Relaxed surfaces of AlGaS3 (Cc)

Miller indices refer to the conventional cell with roughly a = 11.1 Å, b = 6.4 Å, c = 7.0 Å, beta = 121.2°. A slab's termination, or an adsorbate's site, needn't be the most stable one. Unless it was free, the lattice is the bulk crystal's, which may come from another functional.

A (201) slab (8 Al, 8 Ga and 24 S atoms), relaxed in r2SCAN with the first 16 atoms held:
40
Lattice="6.4747 0 0 -3.2374 11.0721 0 0 0 26.7497" pbc="T T F"
S -0.582 7.57 11.007
Ga 0.645 9.505 11.431
S 3.751 2.736 11.564
Al 2.8 4.765 12.028
S 2.664 8.984 12.124
S 0.582 4.4 12.538
Ga -0.645 6.336 12.963
S -0.513 10.639 13.095
Al 3.675 1.595 13.559
S 3.811 5.815 13.655
S 5.893 1.231 14.07
Ga 0.645 3.167 14.494
S 0.513 7.47 14.626
Al -0.438 9.498 15.09
S 2.664 2.646 15.186
S -2.655 9.134 15.601
S 5.96 1.248 6.981
S 2.692 2.812 7.978
Al 0.342 2.704 8.347
S 3.683 8.995 8.434
S -0.439 4.781 8.537
Al 2.793 10.972 8.729
Ga 3.931 4.484 8.842
S 0.557 10.656 9.443
Ga 2.701 1.496 9.902
S 2.722 5.926 10.048
S 0.472 1.393 10.294
Al 3.705 8.071 10.418
S -0.525 4.282 16.142
Ga 5.812 0.151 16.187
Al 0.429 6.273 16.61
S 0.583 10.467 16.753
S 2.621 5.885 17.116
Ga 4.065 7.583 17.139
S 0.588 1.085 17.722
Al -0.402 3.016 18.145
S -0.624 7.261 18.29
Ga 2.607 4.151 18.724
S 4.054 2.627 18.996
S 0.685 4.212 19.685

A (010) slab (8 Al, 8 Ga and 24 S atoms), relaxed in r2SCAN:
40
Lattice="7.0396 0 0 -1.1796 9.6331 0 0 0 26.0142" pbc="T T F"
S 4.122 1.375 5.963
S 3.138 4.701 7.094
S 5.205 8.029 7.142
Al 3.594 9.451 7.28
Ga 4.495 3.037 7.388
S 6.177 2.846 8.79
Al 2.711 4.835 9.244
S 0.78 6.091 9.256
Ga 4.772 7.884 9.331
S 2.858 9.211 9.405
Al 6.26 4.619 10.118
S 2.49 2.874 10.252
S 4.39 5.922 10.419
S -0.721 9.266 10.376
Ga 1.172 7.986 10.492
Ga 1.815 3.182 12.326
S -0.188 4.337 12.345
S 5.036 1.21 12.502
S 1.962 7.584 12.496
Al 5.751 9.538 12.579
Al 2.231 9.538 13.435
S 1.517 1.21 13.513
S 5.482 7.584 13.519
Ga 5.335 3.182 13.689
S 3.332 4.337 13.669
Ga 4.691 7.986 15.522
S 0.871 5.922 15.595
S 2.799 9.266 15.638
S 6.01 2.874 15.762
Al 2.74 4.619 15.896
S -0.661 9.211 16.61
Ga 1.252 7.884 16.683
Al 6.231 4.835 16.77
S 4.3 6.091 16.758
S 2.657 2.846 17.224
Ga 0.975 3.037 18.627
Al 0.074 9.451 18.734
S -0.382 4.701 18.92
S 1.685 8.029 18.872
S 0.603 1.375 20.051

A (110) slab (6 Al, 6 Ga and 18 S atoms), relaxed in r2SCAN with the first 12 atoms held:
30
Lattice="6.5011 0 0 -3.1727 6.2841 0 0 0 29.2377" pbc="T T F"
S 1.299 0.39 11.52
S 3.621 3.106 12.344
Ga 3.675 5.33 12.974
S 1.455 5.955 13.31
Ga 4.619 1.864 14.045
S 0.304 2.634 14.194
Al 0.376 4.794 14.983
S -1.793 5.518 15.046
Al 1.526 1.432 15.709
S 3.561 2.193 15.942
S 1.403 5.046 16.894
S 0.397 1.478 17.717
S 0.601 4.578 6.837
S 1.469 0.986 7.972
Ga 1.409 3.256 8.441
Ga 0.044 5.847 8.563
S 3.52 4.185 8.803
S 4.753 1.019 9.473
Al 0.232 0.035 9.652
S 0.236 4.091 10.268
Al 4.703 3.103 10.378
Ga 0.488 3.72 18.471
S -1.732 4.247 18.831
S 3.608 1.094 19.08
Ga 1.523 0.19 19.39
Al 3.498 2.987 20.429
S 1.545 4.217 20.469
Al 4.89 0.382 20.886
S 0.55 0.62 21.288
S 4.068 1.948 22.272

A (31-1) slab (8 Al, 8 Ga and 24 S atoms), relaxed in r2SCAN with the first 15 atoms held:
40
Lattice="7.1111 0 0 1.1206 9.4985 0 0 0 26.9373" pbc="T T F"
Ga 6.431 1.1 11.295
S 2.47 3.207 11.33
S 7.673 6.389 11.266
S 5.56 9.423 11.338
Al 4.412 4.434 11.444
S 7.08 1.593 13.47
Al 1.98 2.709 13.508
S 5.116 4.864 13.467
S 2.996 7.911 13.547
Ga 4.93 9.179 13.568
S 3.604 1.652 14.516
Ga 3.483 5.862 14.545
S 1.492 4.686 14.588
S 6.634 7.968 14.58
Al 1.464 9.195 14.694
S 6.955 1.232 6.57
S 2.788 7.59 7.103
Ga 4.47 8.925 7.537
S 3.513 1.561 7.644
Ga 3.867 5.099 7.701
Al 1.136 8.982 7.854
Al 1.341 2.036 7.954
S 1.31 4.286 8.119
S 6.344 7.716 8.072
S 0.89 0.401 9.814
S 3.995 6.233 10.206
Ga 0.767 4.438 10.273
Al 5.935 7.312 10.319
S 5.919 3.138 10.362
S 6.122 3.24 16.68
S 3.987 6.468 16.69
S 0.872 0.094 16.786
Al 5.942 7.671 16.752
Ga 1.115 4.27 16.863
Ga 6.082 1.069 17.238
Al 4.564 4.561 17.8
S 7.362 6.251 17.943
S 5.485 9.479 17.957
S 2.697 3.429 18.185
S 5.981 5.503 19.321
